Relaxed point defects in BaLaAsMgO6 (P42/mmc)

Each is one defect in a periodic cell, named by the atoms that it adds and removes. Nearby atoms may have rearranged, and its site needn't be the most stable one. Unless it was free, the lattice is the bulk crystal's, which may come from another functional.

One O vacancy (As8Ba8La8Mg8O47), relaxed in r2SCAN:
79
Lattice="5.5511 5.5511 -7.7714 5.5511 -5.5511 -7.7714 -5.5511 -5.5511 -7.7714" pbc="T T T"
O 4.06 -4.154 -19.549
O 4.038 -6.903 -19.429
Mg 5.551 -2.776 -19.312
O 2.821 -5.449 -17.623
La 2.753 -2.776 -17.489
La 2.73 -8.327 -17.414
O 5.551 -2.776 -17.359
O 1.486 -7.016 -15.56
Mg 2.805 -5.52 -15.546
O 1.367 -4.022 -15.549
O 4.194 -4.023 -15.53
O 6.908 -4.023 -15.53
As 5.551 -2.776 -15.523
O 1.367 -1.529 -15.549
O 4.194 -1.528 -15.53
O 6.908 -1.528 -15.53
Mg 2.805 -0.031 -15.546
Mg 8.297 -0.031 -15.546
As 0 -8.327 -15.429
O 0 -2.776 -13.708
O 5.551 -2.776 -13.679
Ba 0 -5.543 -13.646
Ba 5.551 -5.534 -13.583
La 2.777 -2.776 -13.571
La 8.325 -2.776 -13.571
Ba 0 -0.008 -13.646
Ba 5.551 -0.017 -13.583
O 2.805 -5.493 -13.489
O 2.805 -0.058 -13.489
O 8.297 -0.058 -13.489
O -1.491 -6.948 -11.777
O 1.491 -6.948 -11.777
O 1.491 1.397 -11.777
O 4.022 -6.926 -11.682
As 2.765 -5.556 -11.671
O -1.513 -4.199 -11.658
O 1.513 -4.199 -11.658
O 1.513 -1.352 -11.658
As 2.765 0.005 -11.671
As 8.337 0.005 -11.671
O 4.022 1.375 -11.682
O 7.08 1.375 -11.682
Mg 5.551 2.776 -11.652
O 4.029 -4.185 -11.595
Mg 0 -2.776 -11.644
Mg 5.551 -2.776 -11.614
O 4.029 -1.366 -11.595
O 7.073 -1.366 -11.595
O -2.73 -5.653 -9.852
O 2.73 -5.653 -9.852
O 2.73 0.102 -9.852
Ba 0 -5.545 -9.729
Ba 5.551 -5.538 -9.685
Ba 0 -0.006 -9.729
Ba 5.551 -0.013 -9.685
La 2.798 2.776 -9.718
O 0 -2.776 -9.611
La 2.821 -2.776 -9.643
O 5.551 2.776 -9.614
O 5.551 -2.776 -9.501
O -4.065 -4.086 -7.789
O 4.065 -4.086 -7.789
O -1.348 -4.034 -7.774
O 1.348 -4.034 -7.774
As 0 -2.776 -7.794
O -1.348 -1.517 -7.774
O 1.348 -1.517 -7.774
O 4.065 -1.465 -7.789
Mg 2.746 0.031 -7.775
O 4.184 1.529 -7.778
As 5.551 2.776 -7.774
O 4.184 4.022 -7.778
La -2.683 -2.776 -5.867
O 0 -2.776 -5.94
La 2.683 -2.776 -5.867
O 2.746 0.058 -5.718
O 1.529 -1.375 -3.911
As 2.786 -0.005 -3.9
O 1.522 1.366 -3.824
